Relaxed surfaces of TaNb4Cu15S20 (P-42m)

Miller indices refer to the conventional cell with roughly a = 5.5 Å, c = 27.4 Å. A slab's termination, or an adsorbate's site, needn't be the most stable one. Unless it was free, the lattice is the bulk crystal's, which may come from another functional.

A (001) slab (30 Cu, 8 Nb, 40 S and 2 Ta atoms), relaxed in r2SCAN:
80
Lattice="7.7552 0 0 0 7.7552 0 0 0 42.3196" pbc="T T F"
Cu 0 0 7.729
S 0 1.894 8.886
S 3.878 1.906 8.892
S 3.878 5.849 8.892
S 0 5.861 8.886
Nb 3.878 3.878 10.068
Cu 1.993 1.888 10.223
Cu 5.762 1.888 10.223
Cu 1.993 5.867 10.223
Cu 5.762 5.867 10.223
Nb 0 0 10.277
S 2.013 3.878 11.467
S 5.742 3.878 11.467
S 1.891 0 11.589
S 5.864 0 11.589
Cu 3.878 3.878 12.867
Cu 0 0 12.978
S 3.878 1.991 14.313
S 3.878 5.765 14.313
S 0 1.887 14.36
S 0 5.868 14.36
Nb 3.878 3.878 15.643
Nb 0 0 15.696
Cu 1.95 1.93 15.67
Cu 5.805 1.93 15.67
Cu 1.95 5.825 15.67
Cu 5.805 5.825 15.67
S 1.893 0 17.019
S 5.862 0 17.019
S 1.999 3.878 16.99
S 5.757 3.878 16.99
Cu 0 0 18.424
Cu 3.878 3.878 18.393
S 0 1.881 19.835
S 3.878 1.994 19.819
S 3.878 5.761 19.819
S 0 5.875 19.835
Ta 3.878 3.878 21.149
Ta 0 0 21.171
Cu 1.943 1.934 21.16
Cu 5.812 1.934 21.16
Cu 1.943 5.821 21.16
Cu 5.812 5.821 21.16
S 1.884 0 22.501
S 5.872 0 22.501
S 1.997 3.878 22.484
S 5.758 3.878 22.484
Cu 0 0 23.926
Cu 3.878 3.878 23.895
S 0 1.879 25.33
S 3.878 1.984 25.301
S 3.878 5.771 25.301
S 0 5.876 25.33
Cu 1.948 1.927 26.649
Cu 5.807 1.927 26.649
Nb 3.878 3.878 26.624
Cu 1.948 5.828 26.649
Cu 5.807 5.828 26.649
Nb 0 0 26.677
S 1.887 0 28.006
S 5.868 0 28.006
S 1.99 3.878 27.96
S 5.765 3.878 27.96
Cu 3.878 3.878 29.342
Cu 0 0 29.452
S 3.878 1.987 30.73
S 3.878 5.769 30.73
S 0 1.865 30.853
S 0 5.891 30.853
Nb 3.878 3.878 32.042
Cu 1.989 1.885 32.097
Cu 5.766 1.885 32.097
Cu 1.989 5.871 32.097
Cu 5.766 5.871 32.097
Nb 0 0 32.251
S 1.972 0 33.428
S 5.783 0 33.428
S 1.984 3.878 33.434
S 5.772 3.878 33.434
Cu 3.878 3.878 34.59

A (001) slab (15 Cu, 4 Nb, 20 S and 1 Ta atoms), relaxed in r2SCAN with the first 24 atoms held:
40
Lattice="5.4838 0 0 0 5.4838 0 0 0 40.903" pbc="T T F"
S 4.15 1.334 12.935
S 1.334 4.15 12.935
Nb 0 0 14.27
Cu 2.742 0 14.269
Cu 0 2.742 14.269
S 1.334 1.334 15.604
S 4.149 4.149 15.604
Cu 0 0 17.011
S 4.149 1.334 18.418
S 1.334 4.149 18.418
Nb 0 0 19.752
Cu 2.742 0 19.752
Cu 0 2.742 19.752
S 1.334 1.334 21.086
S 4.149 4.149 21.086
Cu 0 0 22.493
S 4.149 1.334 23.899
S 1.334 4.149 23.899
Nb 0 0 25.233
Cu 2.742 0 25.233
Cu 0 2.742 25.233
S 1.334 1.334 26.567
S 4.149 4.149 26.567
Cu 0 0 27.974
S 4.113 1.371 7.558
S 1.371 4.113 7.558
Ta 0 0 8.756
Cu 2.742 0 8.813
Cu 0 2.742 8.813
S 1.318 1.318 10.137
S 4.166 4.166 10.137
Cu 0 0 11.525
S 4.141 1.343 29.402
S 1.343 4.141 29.402
Nb 0 0 30.701
Cu 2.742 0 30.757
Cu 0 2.742 30.757
S 1.333 1.333 32.133
S 4.151 4.151 32.133
Cu 0 0 33.294

A (101) slab (30 Cu, 8 Nb, 40 S and 2 Ta atoms), relaxed in r2SCAN with the first 36 atoms held:
80
Lattice="5.4838 0 0 0 27.9626 0 0 0 27.7611" pbc="T T F"
S 1.334 5.351 11.709
Cu 0 12.368 11.751
S 1.334 19.385 11.794
Cu 0 26.349 11.751
S 4.149 8.111 12.261
Nb 0 15.056 12.289
Cu 2.742 15.056 12.289
S 4.15 22.001 12.317
Cu 0 3.767 12.827
S 1.334 10.727 12.784
Cu 0 17.743 12.826
S 1.331 24.766 12.873
S 4.149 13.486 13.336
Nb 0 20.431 13.364
Cu 2.742 20.432 13.364
S 4.152 27.38 13.396
S 1.334 2.183 13.946
Cu 0 9.143 13.902
S 1.334 16.102 13.859
Cu 0 23.116 13.901
S 4.149 18.862 14.411
Ta 0 25.812 14.44
Cu 2.742 25.812 14.44
S 4.149 4.799 14.469
S 1.334 21.478 14.934
Cu 0 0.545 14.979
S 1.334 7.559 15.021
Cu 0 14.518 14.977
Nb 0 3.23 15.516
Cu 2.742 3.229 15.516
S 4.149 10.175 15.544
S 4.152 24.244 15.484
S 1.331 26.857 16.007
Cu 0 5.918 16.054
S 1.334 12.934 16.096
Cu 0 19.894 16.053
S 1.482 25.797 7.576
Cu 0.005 4.737 7.687
S 4.183 0.423 8.076
S 1.335 3.191 8.575
Ta 0.069 26.786 9.009
S 4.15 5.862 9.073
Cu 2.802 26.842 9.114
Cu 5.412 1.542 9.653
S 1.379 8.585 9.709
Cu 5.482 15.525 9.793
Cu 2.737 4.285 10.131
S 4.207 25.294 10.15
Nb 5.48 4.262 10.183
S 4.113 11.276 10.238
S 1.332 27.903 10.639
Cu 0.042 6.984 10.699
S 1.352 13.997 10.682
Cu 0.08 21.032 10.885
S 4.128 2.72 11.214
Nb 0.001 9.685 11.161
S 4.135 16.652 11.183
Cu 2.744 9.673 11.254
S 4.128 1.649 16.481
Nb 0.005 8.619 16.561
Cu 2.742 8.609 16.604
S 4.185 15.583 16.591
Cu 0.127 25.166 16.933
S 1.357 4.319 17.012
Cu 5.416 11.332 17.11
S 1.336 18.392 17.169
S 4.171 21.042 17.543
Cu 2.755 14.038 17.61
S 4.141 7.026 17.661
Nb 0.02 14.017 17.716
S 1.338 9.686 18.181
Cu 5.482 16.759 18.174
S 4.112 12.45 18.644
Cu 2.765 19.514 18.643
Nb 0.022 19.475 18.757
Cu 0.225 22.075 18.754
Cu 0 8.132 19.055
S 1.385 15.152 19.142
S 4.122 17.933 19.684
S 1.441 20.795 20.077

A (201) slab (60 Cu, 16 Nb, 80 S and 4 Ta atoms), relaxed in r2SCAN with the first 89 atoms held:
160
Lattice="5.4838 0 0 0 55.1128 0 0 0 29.4564" pbc="T T F"
S 4.149 44.567 11.712
Cu 0 4.641 11.816
Nb 0 32.198 11.816
Cu 2.742 32.197 11.816
S 4.149 19.818 11.919
S 1.334 47.367 11.991
Cu 0 34.925 12.088
S 1.334 22.473 12.184
S 4.15 50.022 12.257
Cu 0 10.096 12.361
Nb 0 37.653 12.361
Cu 2.742 37.652 12.361
S 4.152 25.279 12.462
S 1.331 52.828 12.54
Cu 0 40.38 12.634
S 1.331 27.932 12.727
S 4.152 0.367 12.806
Cu 0 15.551 12.907
Nb 0 43.107 12.907
Cu 2.742 43.107 12.907
S 4.15 30.737 13.01
S 1.334 3.173 13.084
Cu 0 45.834 13.179
S 4.149 5.829 13.349
S 1.334 33.392 13.276
Cu 0 21.006 13.452
Nb 0 48.561 13.452
Cu 2.742 48.562 13.452
S 1.334 8.629 13.629
S 4.149 36.192 13.556
Cu 0 51.286 13.724
S 1.334 38.847 13.822
S 4.149 11.283 13.894
Cu 0 26.465 13.998
Ta 0 54.022 13.998
Cu 2.742 54.022 13.998
S 4.149 41.647 14.102
S 1.334 14.083 14.174
Cu 0 1.644 14.272
S 4.149 16.738 14.44
S 1.334 44.302 14.367
Nb 0 4.369 14.544
Cu 2.742 4.368 14.544
Cu 0 31.925 14.544
S 4.149 47.102 14.647
S 1.334 19.538 14.72
Cu 0 7.096 14.817
S 1.334 49.757 14.912
S 4.15 22.193 14.986
Nb 0 9.823 15.089
Cu 2.742 9.823 15.089
Cu 0 37.38 15.089
S 4.152 52.563 15.19
S 1.331 24.999 15.269
Cu 0 12.551 15.362
S 1.331 0.102 15.455
S 4.152 27.651 15.534
Nb 0 15.278 15.635
Cu 2.742 15.278 15.635
Cu 0 42.834 15.635
S 4.15 2.908 15.739
S 1.334 30.457 15.812
Cu 0 18.005 15.908
S 1.334 5.563 16.004
S 4.149 33.112 16.077
Nb 0 20.732 16.18
Cu 2.742 20.733 16.18
Cu 0 48.289 16.18
S 4.149 8.363 16.284
S 1.334 35.912 16.357
S 1.334 11.018 16.55
Cu 0 23.457 16.453
S 4.149 38.567 16.623
Ta 0 26.192 16.726
Cu 2.742 26.192 16.726
Cu 0 53.749 16.726
S 4.149 13.818 16.83
S 1.334 41.367 16.903
Cu 0 28.928 17
S 1.334 16.472 17.095
S 4.149 44.021 17.168
Cu 0 4.095 17.272
Nb 0 31.652 17.272
Cu 2.742 31.652 17.272
S 4.149 19.272 17.375
S 1.334 46.822 17.448
Cu 0 34.38 17.545
S 1.334 21.928 17.641
S 4.15 49.477 17.714
Cu 4.781 12.995 8.421
S 3.558 14.816 8.409
Cu 0.004 26.933 8.766
Cu 0.007 32.483 9.296
S 1.424 19.935 9.409
S 4.13 22.73 9.574
S 1.347 25.496 9.801
S 4.147 28.191 10.033
S 0.731 12.654 10.072
Cu 2.214 14.533 10.259
Nb 4.967 14.718 10.304
S 1.349 30.994 10.289
Cu 0.005 43.356 10.386
S 4.131 33.684 10.587
Nb 0.023 21.251 10.669
Cu 0.258 18.564 10.771
Cu 2.758 21.285 10.764
S 0.897 16.441 11.005
Cu 5.42 23.966 11.029
S 1.358 36.42 10.974
S 4.127 39.129 11.247
Ta 0.009 26.716 11.3
Cu 2.744 26.725 11.267
S 1.353 41.899 11.398
Cu 5.483 29.467 11.538
Cu 5.469 54.249 11.47
Cu 4.828 12.335 11.822
S 3.619 14.21 12.07
Cu 5.483 9.55 17.82
S 4.138 24.714 17.847
Cu 2.739 37.108 17.83
Nb 5.483 37.109 17.787
S 1.295 52.274 17.999
S 1.342 27.402 18.107
Cu 5.435 39.848 18.062
S 4.162 54.929 18.229
Cu 2.742 42.566 18.323
S 4.132 30.185 18.377
Nb 0 42.557 18.417
S 1.342 2.663 18.497
Cu 0.047 45.283 18.606
Cu 0.003 20.479 18.707
S 1.358 32.886 18.656
S 4.206 5.319 18.76
Nb 0.001 48.024 18.88
Cu 2.741 48.02 18.926
S 1.387 8.144 19.025
S 4.135 35.629 19.031
Cu 5.402 50.759 19.178
S 4.21 10.722 19.305
S 1.337 38.319 19.299
Cu 2.728 53.496 19.41
S 4.104 41.077 19.487
Ta 5.473 53.49 19.503
Cu 0.005 1.128 19.662
S 1.379 43.796 19.758
Cu 2.773 3.869 19.923
Nb 0.031 3.853 20.027
S 4.146 46.54 20.123
Cu 0.08 6.617 20.2
Cu 0.003 36.849 20.316
S 1.334 49.24 20.389
Cu 2.854 9.277 20.491
Nb 0.119 9.376 20.574
S 4.099 52.023 20.599
S 1.356 54.734 20.819
S 4.129 2.374 21.068
S 1.417 5.1 21.337
Cu 5.478 47.782 21.411
S 4.252 7.841 21.62
S 1.564 10.428 21.938
